Relaxed structures from a DFT study of the reaction N-H* + Ti(OiPr)4 → N-Ti(OiPr)3* + iPrOH (first ligand exchange) on β-Si3N4(0001) with 6.0 NH2 and 6.0 NH per nm²

They can include metastable forms and reference structures, such as a clean host or a free molecule. Learned potentials proposed many of the starting structures, and made any amorphous part.

A slab (C9H65N69O3Si45Ti), relaxed in r2SCAN+rVV10 with the first 60 atoms held:
192
Lattice="13.1581 0 0 -6.5791 11.3953 0 0 0 30" pbc="T T F"
H 10.907 0.976 6
H 6.859 1.361 6
H 1.971 1.461 6
H 4.328 4.775 6
H 0.28 5.159 6
H 8.55 5.26 6
H -2.251 8.573 6
H 6.859 8.958 6
H 1.971 9.058 6
H 4.546 1.866 6.36
H -0.657 2.727 6.36
H 9.269 3.005 6.359
H -2.033 5.664 6.36
H 5.922 6.525 6.36
H 2.689 6.803 6.359
H 4.546 9.463 6.36
H -0.657 10.323 6.36
H -3.89 10.602 6.359
N 8.772 0 7.197
Si 10.487 0.212 7.197
Si 7.731 1.379 7.197
Si 1.52 2.207 7.197
N -0.203 2.392 7.197
N 4.609 2.426 7.197
N 8.752 2.779 7.197
N 2.193 3.798 7.197
Si 3.908 4.011 7.197
Si 1.152 5.177 7.197
Si 8.099 6.006 7.197
N -1.97 6.225 7.197
N 6.376 6.191 7.197
N 2.173 6.577 7.197
N -4.386 7.597 7.197
Si -2.672 7.809 7.197
Si 7.731 8.975 7.197
Si 1.52 9.804 7.197
N -0.203 9.989 7.197
N 4.609 10.023 7.197
N -4.406 10.375 7.197
N 4.386 0 8.649
N 10.985 1.02 8.649
N 1.97 1.372 8.649
N 6.783 1.406 8.649
Si 5.059 1.591 8.649
Si -1.152 2.42 8.649
Si 9.251 3.586 8.649
N -2.193 3.799 8.649
N 4.406 4.818 8.649
N 0.203 5.205 8.649
N 8.549 5.171 8.649
Si -1.52 5.389 8.649
Si 5.427 6.218 8.649
Si 2.672 7.384 8.649
N 4.386 7.597 8.649
N -2.173 8.617 8.649
N 1.97 8.969 8.649
N 6.782 9.003 8.649
Si 5.059 9.188 8.649
Si -1.152 10.017 8.649
Si -3.908 11.183 8.649
N 8.771 -0.001 10.13
Si 10.492 0.201 10.101
Si 7.738 1.39 10.103
Si 1.507 2.207 10.102
N -0.217 2.393 10.093
N 4.618 2.413 10.096
N 8.76 2.792 10.095
N 2.193 3.799 10.132
Si 3.915 3.998 10.102
Si 1.16 5.189 10.101
Si 8.086 6.006 10.102
N -1.961 6.212 10.094
N 6.36 6.19 10.095
N 2.183 6.59 10.095
N -4.386 7.597 10.13
Si -2.665 7.797 10.101
Si 7.737 8.987 10.102
Si 1.505 9.804 10.102
N -0.22 9.988 10.094
N 4.616 10.01 10.095
N -4.399 10.389 10.095
N 10.989 1.006 11.551
N 1.953 1.375 11.557
N 6.796 1.418 11.556
Si 5.079 1.585 11.558
Si -1.163 2.41 11.552
Si 9.245 3.6 11.558
N -2.193 3.799 11.647
N 4.409 4.803 11.557
N 0.217 5.223 11.556
N 8.532 5.175 11.556
Si -1.505 5.386 11.555
Si 5.418 6.207 11.557
Si 2.668 7.402 11.556
N -2.17 8.6 11.555
N 1.948 8.971 11.557
N 6.792 9.015 11.555
Si 5.073 9.187 11.558
Si -1.164 10.006 11.556
Si -3.913 11.197 11.557
N 4.384 0 11.65
N 4.386 7.598 11.654
N -0.152 2.431 12.93
N 4.569 2.453 12.939
N 8.748 2.728 12.941
N 6.421 6.214 12.94
N -2.018 6.251 12.936
N 2.188 6.514 12.944
N -0.159 10.021 12.936
N 4.563 10.06 12.937
N -4.41 10.321 12.941
Si 10.476 0.242 13.02
Si 7.719 1.366 13.029
Si 1.54 2.208 13.019
Si 3.901 4.021 13.017
Si 1.143 5.155 13.017
Si 8.117 6.005 13.02
Si -2.684 7.823 13.016
Si 7.718 8.957 13.019
Si 1.534 9.814 13.022
N 8.773 0.002 13.184
N 2.196 3.798 13.188
N 8.77 7.597 13.183
H 4.177 1.821 13.635
H 9.503 2.672 13.626
H -0.493 3.112 13.607
H -2.438 5.618 13.617
H 2.977 6.412 13.585
H 6.088 6.899 13.618
H -3.649 10.269 13.618
H -0.499 10.698 13.619
H 4.203 9.435 13.653
H 1.848 7.948 14.316
N 10.912 1.169 14.408
N 6.732 1.279 14.436
N 2.095 1.373 14.429
N 4.339 4.93 14.427
N 0.133 5.085 14.416
N 8.682 5.178 14.428
N -2.239 8.723 14.422
N 6.714 8.867 14.424
N 2.006 8.954 14.44
H 1.791 0.416 14.542
H 11.897 1.387 14.484
H 5.323 5.134 14.545
H 6.103 2.038 14.644
H 8.387 4.222 14.567
H -0.536 5.828 14.559
H -1.258 8.92 14.56
H 6.024 9.586 14.586
H 10.59 0.735 15.265
H 7.201 0.912 15.256
H 1.996 1.895 15.289
H 3.937 4.567 15.281
H 0.596 4.824 15.274
H 8.628 5.713 15.283
H -2.68 8.419 15.279
H 7.21 8.633 15.273
H 2.203 6.279 16.091
H -1.324 10.79 16.147
H 6.459 11.219 16.073
Ti 2.364 9.503 16.214
O 4.103 10.072 16.361
O 1.255 10.84 16.761
C 2.202 6.595 17.144
H -0.955 9.371 17.149
C 6.074 11.223 17.093
O 2.137 8.01 17.171
H 5.7 9.111 17.184
C -1.084 10.458 17.157
H 12.121 0.768 17.257
H 0.065 6.388 17.335
H 4.355 6.561 17.256
C 5.137 10.046 17.326
H 6.632 0.814 17.648
C 0.191 11.118 17.654
H 0.976 4.943 17.809
H 3.579 5.054 17.776
C 0.97 6.036 17.832
C 3.5 6.144 17.792
H -1.925 10.702 17.812
H -6.239 11.178 17.784
C 4.561 10.064 18.734
H 3.537 6.475 18.832
H 0.943 6.358 18.876
H 3.883 9.221 18.885
H 4.004 10.991 18.891
H 0.719 9.594 19.08
C 0.559 10.675 19.061
H 1.474 11.167 19.392
H 5.355 10.007 19.48
H -0.241 10.921 19.763

A slab (C9H65N69O3Si45Ti), relaxed in r2SCAN+rVV10 with the first 60 atoms held:
192
Lattice="13.1581 0 0 -6.5791 11.3953 0 0 0 30" pbc="T T F"
H 10.907 0.976 6
H 6.859 1.361 6
H 1.971 1.461 6
H 4.328 4.775 6
H 0.28 5.159 6
H 8.55 5.26 6
H -2.251 8.573 6
H 6.859 8.958 6
H 1.971 9.058 6
H 4.546 1.866 6.36
H -0.657 2.727 6.36
H 9.269 3.005 6.359
H -2.033 5.664 6.36
H 5.922 6.525 6.36
H 2.689 6.803 6.359
H 4.546 9.463 6.36
H -0.657 10.323 6.36
H -3.89 10.602 6.359
N 8.772 0 7.197
Si 10.487 0.212 7.197
Si 7.731 1.379 7.197
Si 1.52 2.207 7.197
N -0.203 2.392 7.197
N 4.609 2.426 7.197
N 8.752 2.779 7.197
N 2.193 3.798 7.197
Si 3.908 4.011 7.197
Si 1.152 5.177 7.197
Si 8.099 6.006 7.197
N -1.97 6.225 7.197
N 6.376 6.191 7.197
N 2.173 6.577 7.197
N -4.386 7.597 7.197
Si -2.672 7.809 7.197
Si 7.731 8.975 7.197
Si 1.52 9.804 7.197
N -0.203 9.989 7.197
N 4.609 10.023 7.197
N -4.406 10.375 7.197
N 4.386 0 8.649
N 10.985 1.02 8.649
N 1.97 1.372 8.649
N 6.783 1.406 8.649
Si 5.059 1.591 8.649
Si -1.152 2.42 8.649
Si 9.251 3.586 8.649
N -2.193 3.799 8.649
N 4.406 4.818 8.649
N 0.203 5.205 8.649
N 8.549 5.171 8.649
Si -1.52 5.389 8.649
Si 5.427 6.218 8.649
Si 2.672 7.384 8.649
N 4.386 7.597 8.649
N -2.173 8.617 8.649
N 1.97 8.969 8.649
N 6.782 9.003 8.649
Si 5.059 9.188 8.649
Si -1.152 10.017 8.649
Si -3.908 11.183 8.649
Si 10.492 0.201 10.101
Si 7.739 1.39 10.102
Si 1.506 2.208 10.102
N -0.218 2.393 10.093
N 4.617 2.413 10.094
N 8.761 2.792 10.094
N 2.192 3.799 10.134
Si 3.914 3.998 10.101
Si 1.159 5.19 10.101
Si 8.086 6.006 10.102
N -1.961 6.212 10.094
N 6.36 6.191 10.094
N 2.183 6.591 10.097
N -4.386 7.597 10.131
Si -2.665 7.798 10.102
Si 7.737 8.987 10.103
Si 1.505 9.803 10.104
N -0.219 9.987 10.094
N 4.616 10.009 10.096
N -4.4 10.389 10.095
N 2.193 11.393 10.133
N 4.383 -0.001 11.645
N 10.988 1.005 11.552
N 1.952 1.377 11.556
N 6.796 1.419 11.552
Si 5.078 1.583 11.553
Si -1.164 2.408 11.554
Si 9.247 3.601 11.557
N -2.192 3.8 11.647
N 4.411 4.802 11.556
N 0.218 5.226 11.558
N 8.532 5.175 11.556
Si -1.505 5.386 11.556
Si 5.418 6.207 11.554
Si 2.668 7.402 11.557
N -2.17 8.599 11.556
N 1.946 8.97 11.562
N 6.794 9.016 11.557
Si 5.075 9.186 11.558
Si -1.166 10.006 11.554
Si -3.914 11.199 11.556
N 4.387 7.597 11.653
N -0.153 2.428 12.932
N 4.563 2.447 12.932
N 8.751 2.727 12.937
N 6.422 6.219 12.937
N -2.022 6.251 12.937
N 2.193 6.515 12.949
N -0.164 10.027 12.935
N 4.561 10.058 12.936
N -4.411 10.326 12.94
Si 10.475 0.237 13.021
Si 7.717 1.368 13.024
Si 1.539 2.208 13.02
Si 3.903 4.016 13.014
Si 1.146 5.155 13.019
Si 8.118 6.009 13.018
Si -2.685 7.825 13.019
Si 7.717 8.964 13.025
Si 1.528 9.815 13.024
N 8.77 0.002 13.185
N 2.198 3.797 13.187
N 8.769 7.6 13.185
H 4.177 1.814 13.63
H 9.504 2.672 13.625
H -0.497 3.1 13.616
H -2.446 5.617 13.614
H 2.982 6.41 13.59
H 6.087 6.907 13.611
H -3.657 10.287 13.625
H -0.503 10.707 13.614
H 4.234 9.433 13.667
H 1.841 7.948 14.325
N 10.916 1.152 14.416
N 6.724 1.291 14.424
N 2.091 1.375 14.433
N 4.361 4.914 14.424
N 0.134 5.088 14.417
N 8.681 5.178 14.424
N -2.233 8.724 14.424
N 6.724 8.878 14.433
H 11.903 1.35 14.504
H 5.346 5.127 14.511
H -0.546 5.825 14.535
N 1.977 8.957 14.456
H 1.764 0.429 14.568
H 6.097 2.055 14.622
H 8.386 4.221 14.556
H -1.25 8.921 14.553
H 6.054 9.603 14.646
H 7.197 0.932 15.245
H 10.571 0.724 15.266
H 2.018 1.915 15.285
H 3.998 4.521 15.282
H 0.621 4.883 15.277
H 8.628 5.708 15.282
H -2.667 8.417 15.284
H 7.192 8.557 15.268
Ti 2.271 9.543 16.227
H -1.342 10.75 16.196
H 2.627 5.91 16.264
O 4.034 10.028 16.453
O 1.258 10.988 16.691
H 0.399 6.868 16.76
H 11.937 0.869 17.211
H 6.605 10.072 17.156
C -1.044 10.535 17.223
C 2.206 5.827 17.267
O 1.856 8.185 17.32
H -0.852 9.462 17.315
H 1.729 4.849 17.376
H 6.585 0.991 17.459
C 1.205 6.943 17.506
C 0.209 11.313 17.589
H 10.247 0.908 17.74
H 5.821 8.588 17.728
C 4.556 10.335 17.742
C 11.22 0.447 17.918
C 5.91 9.663 17.893
H -1.873 10.797 17.887
H 3.021 5.896 17.991
H 3.878 9.928 18.511
H 11.544 0.7 18.93
C 0.602 6.896 18.898
H 6.32 9.835 18.89
H -0.108 7.711 19.041
C 0.658 11.07 19.021
H 0.077 5.951 19.053
H 8.131 0.26 19.245
H 0.89 10.012 19.163
H 1.389 6.985 19.65
H -0.127 11.353 19.725

A slab (C9H65N69O3Si45Ti), relaxed in r2SCAN+rVV10 with the first 60 atoms held:
192
Lattice="13.1581 0 0 -6.5791 11.3953 0 0 0 30" pbc="T T F"
H 10.907 0.976 6
H 6.859 1.361 6
H 1.971 1.461 6
H 4.328 4.775 6
H 0.28 5.159 6
H 8.55 5.26 6
H -2.251 8.573 6
H 6.859 8.958 6
H 1.971 9.058 6
H 4.546 1.866 6.36
H -0.657 2.727 6.36
H 9.268 3.005 6.359
H -2.033 5.664 6.36
H 5.922 6.525 6.36
H 2.69 6.803 6.359
H 4.546 9.463 6.36
H -0.657 10.323 6.36
H -3.89 10.602 6.359
N 8.772 0 7.197
Si 10.487 0.212 7.197
Si 7.731 1.378 7.197
Si 1.52 2.207 7.197
N -0.203 2.392 7.197
N 4.609 2.426 7.197
N 8.752 2.779 7.197
N 2.193 3.798 7.197
Si 3.908 4.011 7.197
Si 1.152 5.177 7.197
Si 8.099 6.006 7.197
N -1.97 6.225 7.197
N 6.376 6.19 7.197
N 2.173 6.577 7.197
N -4.386 7.597 7.197
Si -2.672 7.809 7.197
Si 7.731 8.975 7.197
Si 1.52 9.804 7.197
N -0.203 9.989 7.197
N 4.609 10.023 7.197
N -4.406 10.375 7.197
N 4.386 0 8.649
N 10.985 1.02 8.649
N 1.97 1.372 8.649
N 6.782 1.406 8.649
Si 5.059 1.591 8.649
Si -1.152 2.42 8.649
Si 9.251 3.586 8.649
N -2.193 3.798 8.649
N 4.406 4.818 8.649
N 0.203 5.205 8.649
N 8.549 5.171 8.649
Si -1.52 5.39 8.649
Si 5.427 6.218 8.649
Si 2.672 7.384 8.649
N 4.386 7.597 8.649
N -2.173 8.617 8.649
N 1.97 8.969 8.649
N 6.782 9.003 8.649
Si 5.059 9.188 8.649
Si -1.152 10.017 8.649
Si -3.908 11.183 8.649
Si 10.492 0.201 10.103
Si 7.739 1.39 10.102
Si 1.505 2.208 10.103
N -0.219 2.392 10.095
N 4.616 2.413 10.094
N 8.761 2.792 10.094
N 2.193 3.799 10.133
Si 3.914 3.998 10.102
Si 1.159 5.19 10.103
Si 8.085 6.006 10.102
N -1.961 6.212 10.095
N 6.36 6.191 10.095
N 2.183 6.591 10.096
N -4.387 7.598 10.132
Si -2.665 7.797 10.101
Si 7.737 8.988 10.102
Si 1.506 9.804 10.104
N -0.219 9.988 10.094
N 4.616 10.009 10.097
N -4.4 10.39 10.095
N 2.193 11.394 10.132
N 4.384 0.001 11.643
N 10.99 1.001 11.557
N 1.951 1.376 11.558
N 6.796 1.421 11.554
Si 5.078 1.585 11.554
Si -1.164 2.406 11.556
Si 9.247 3.6 11.557
N -2.192 3.798 11.647
N 4.411 4.802 11.557
N 0.218 5.223 11.559
N 8.532 5.174 11.556
Si -1.503 5.384 11.556
Si 5.417 6.207 11.556
Si 2.667 7.402 11.558
N -2.168 8.599 11.555
N 1.945 8.971 11.562
N 6.793 9.019 11.557
Si 5.071 9.186 11.56
Si -1.165 10.008 11.553
Si -3.912 11.199 11.555
N 4.386 7.598 11.653
N -0.153 2.427 12.935
N 4.559 2.449 12.932
N 8.753 2.726 12.937
N -2.019 6.249 12.937
N 6.424 6.222 12.936
N 2.191 6.512 12.945
N -0.165 10.03 12.934
N 4.552 10.052 12.943
N -4.402 10.321 12.938
Si 10.471 0.237 13.027
Si 7.719 1.368 13.025
Si 1.539 2.208 13.021
Si 3.901 4.019 13.017
Si 1.145 5.156 13.022
Si 8.118 6.005 13.019
Si -2.681 7.822 13.015
Si 7.727 8.958 13.015
Si 1.527 9.81 13.03
N 8.767 0.001 13.189
N 2.196 3.797 13.193
N -4.385 7.596 13.184
H 4.17 1.815 13.628
H 9.506 2.673 13.623
H -0.498 3.102 13.616
H -2.438 5.616 13.618
H 2.97 6.426 13.6
H 6.087 6.903 13.617
H 4.163 9.421 13.642
H -3.644 10.276 13.619
H -0.503 10.715 13.61
H 1.802 7.944 14.336
N 10.907 1.154 14.42
N 6.72 1.305 14.421
N 2.092 1.372 14.433
N 4.361 4.918 14.423
N 0.137 5.093 14.424
N 8.677 5.175 14.428
N -2.23 8.722 14.422
N 6.719 8.89 14.42
H 11.888 1.37 14.53
H 5.347 5.124 14.519
H -1.244 8.916 14.535
N 1.969 8.946 14.455
H 6.051 9.638 14.538
H 1.772 0.421 14.556
H 6.084 2.065 14.605
H 8.379 4.219 14.561
H -0.531 5.839 14.559
H 10.516 0.761 15.269
H 7.155 0.936 15.257
H 2.003 1.905 15.287
H 3.982 4.549 15.284
H 0.611 4.852 15.282
H 8.612 5.709 15.283
H -2.639 8.377 15.28
H 7.214 8.699 15.28
H -1.24 10.809 15.989
Ti 2.068 9.529 16.263
H 2.396 5.64 16.372
H 5.602 10.771 16.363
O 3.611 10.447 16.566
O 0.685 10.647 16.639
H 5.21 8.336 16.741
C -0.697 10.705 16.938
H -0.918 8.555 17.016
C 4.898 10.436 17.141
O 1.943 8.046 17.229
H 5.955 1.442 17.275
C 2.521 5.748 17.45
H 3.572 5.97 17.647
C 5.279 9.032 17.58
C -1.143 9.429 17.633
C 5.616 0.541 17.789
H 0.591 6.633 17.77
H -2.218 9.452 17.825
H 11.225 1.029 17.939
H 2.26 4.807 17.941
H 4.548 0.641 17.993
C 1.645 6.88 17.958
H 6.301 9.014 17.969
C 11.516 0.038 18.288
H 4.603 8.692 18.369
H -0.622 9.317 18.587
H 12.519 0.098 18.716
H 6.15 0.465 18.739
H 4.241 11.125 19.073
C 1.836 7.144 19.442
H 2.881 7.382 19.649
H 1.219 7.983 19.765
H 1.56 6.264 20.026

A slab (C9H65N69O3Si45Ti), relaxed in r2SCAN+rVV10 with the first 60 atoms held:
192
Lattice="13.1581 0 0 -6.5791 11.3953 0 0 0 30" pbc="T T F"
H 10.907 0.976 6
H 6.859 1.361 6
H 1.971 1.461 6
H 4.328 4.775 6
H 0.28 5.159 6
H 8.55 5.26 6
H -2.251 8.573 6
H 6.859 8.958 6
H 1.971 9.058 6
H 4.546 1.866 6.36
H -0.657 2.727 6.36
H 9.269 3.005 6.359
H -2.033 5.664 6.36
H 5.922 6.525 6.36
H 2.689 6.803 6.359
H 4.546 9.463 6.36
H -0.657 10.323 6.36
H -3.89 10.602 6.359
N 8.772 0 7.197
Si 10.487 0.212 7.197
Si 7.731 1.379 7.197
Si 1.52 2.207 7.197
N -0.203 2.392 7.197
N 4.609 2.426 7.197
N 8.752 2.779 7.197
N 2.193 3.798 7.197
Si 3.908 4.011 7.197
Si 1.152 5.177 7.197
Si 8.099 6.006 7.197
N -1.97 6.225 7.197
N 6.376 6.191 7.197
N 2.173 6.577 7.197
N -4.386 7.597 7.197
Si -2.672 7.809 7.197
Si 7.731 8.975 7.197
Si 1.52 9.804 7.197
N -0.203 9.989 7.197
N 4.609 10.023 7.197
N -4.406 10.375 7.197
N 4.386 0 8.649
N 10.985 1.02 8.649
N 1.97 1.372 8.649
N 6.783 1.406 8.649
Si 5.059 1.591 8.649
Si -1.152 2.42 8.649
Si 9.251 3.586 8.649
N -2.193 3.799 8.649
N 4.406 4.818 8.649
N 0.203 5.205 8.649
N 8.549 5.171 8.649
Si -1.52 5.389 8.649
Si 5.427 6.218 8.649
Si 2.672 7.384 8.649
N 4.386 7.597 8.649
N -2.173 8.617 8.649
N 1.97 8.969 8.649
N 6.782 9.003 8.649
Si 5.059 9.188 8.649
Si -1.152 10.017 8.649
Si -3.908 11.183 8.649
N 8.774 0 10.128
Si 10.494 0.201 10.105
Si 7.74 1.389 10.099
Si 1.504 2.207 10.101
N -0.22 2.392 10.097
N 4.616 2.414 10.093
N 8.762 2.791 10.095
N 2.192 3.798 10.131
Si 3.913 3.999 10.101
Si 1.159 5.189 10.102
Si 8.086 6.006 10.102
N -1.961 6.212 10.095
N 6.36 6.188 10.095
N 2.182 6.589 10.095
N -4.386 7.596 10.131
Si -2.665 7.797 10.102
Si 7.739 8.987 10.1
Si 1.506 9.805 10.102
N -0.219 9.989 10.094
N 4.618 10.01 10.095
N -4.399 10.389 10.094
N 6.795 1.422 11.549
N 4.386 0.003 11.646
N 10.993 0.999 11.565
N 1.947 1.376 11.557
Si 5.076 1.589 11.554
Si -1.164 2.406 11.56
Si 9.249 3.6 11.557
N 4.408 4.801 11.556
N 0.217 5.219 11.557
N 8.532 5.173 11.556
Si -1.502 5.387 11.556
Si 5.415 6.205 11.555
Si 2.667 7.4 11.556
N 4.386 7.594 11.647
N -2.169 8.6 11.556
N 1.949 8.97 11.554
N 6.795 9.013 11.553
Si 5.075 9.181 11.555
Si -1.164 10.007 11.556
Si -3.911 11.2 11.554
N -2.191 3.799 11.651
N 4.561 2.455 12.935
N 8.757 2.719 12.936
N 6.421 6.215 12.938
N -2.016 6.252 12.939
N 2.171 6.53 12.943
N -0.162 10.017 12.938
N 4.561 10.04 12.935
N -4.402 10.32 12.934
Si 10.473 0.215 13.031
Si 7.72 1.358 13.013
Si 1.538 2.209 13.02
N -0.162 2.429 12.951
Si 3.896 4.026 13.019
Si 1.146 5.166 13.021
Si 8.117 6.005 13.019
Si -2.681 7.825 13.019
Si 7.726 8.96 13.013
Si 1.533 9.804 13.016
N 2.191 3.8 13.186
N -4.386 7.595 13.184
N 2.189 11.39 13.162
H 4.16 1.821 13.625
H 9.488 2.705 13.644
H -0.472 3.154 13.601
H -2.432 5.617 13.62
H 2.921 6.498 13.632
H 6.08 6.891 13.62
H 4.175 9.411 13.637
H -3.647 10.276 13.618
H -0.491 10.705 13.617
N 6.726 1.287 14.418
N 2.105 1.37 14.42
H 11.883 1.416 14.398
N 4.338 4.926 14.432
N 0.14 5.086 14.425
N 8.676 5.173 14.429
N -2.241 8.726 14.428
N 6.733 8.898 14.426
N 2.083 8.992 14.441
H 1.785 0.419 14.541
N 10.948 1.01 14.49
H 6.078 2.049 14.56
H 8.347 4.231 14.582
H 5.323 5.112 14.564
H -0.529 5.829 14.571
H 1.746 8.053 14.599
H -1.261 8.939 14.552
H 6.094 9.663 14.598
H 7.295 1.11 15.239
H 2.017 1.895 15.278
H 3.913 4.583 15.283
H 0.619 4.839 15.279
H 8.643 5.719 15.278
H -2.661 8.396 15.286
H 7.241 8.65 15.263
H 1.991 9.566 15.27
H 4.808 8.316 16.057
Ti 10.508 0.497 16.278
O 8.716 0.6 16.609
H -0.202 10.809 16.558
O 4.474 10.228 16.652
H 0.721 0.625 17.039
C 4.668 8.874 16.991
H 2.561 8.414 17.093
H 0.8 2.39 17.182
H 6.772 9.229 17.346
O 11.443 1.573 17.381
H 7.173 1.575 17.503
C 0.251 10.855 17.55
C 7.762 0.657 17.654
C 0.646 1.461 17.737
C 3.45 8.327 17.716
H 0.808 9.932 17.727
C 5.923 8.759 17.844
H 3.597 7.271 17.956
H 6.163 7.712 18.039
H -0.548 10.924 18.292
C -0.727 1.485 18.387
H 1.436 1.365 18.485
H 3.284 8.874 18.648
H -0.766 3.595 18.802
H 5.771 9.264 18.802
H 12.281 0.545 18.938
C 8.452 0.739 19.006
H 9.11 1.607 19.045
H 2.475 11.236 19.171
C -0.889 2.655 19.342
H 7.718 0.815 19.811
H 11.277 2.646 19.796
H -0.144 2.608 20.138
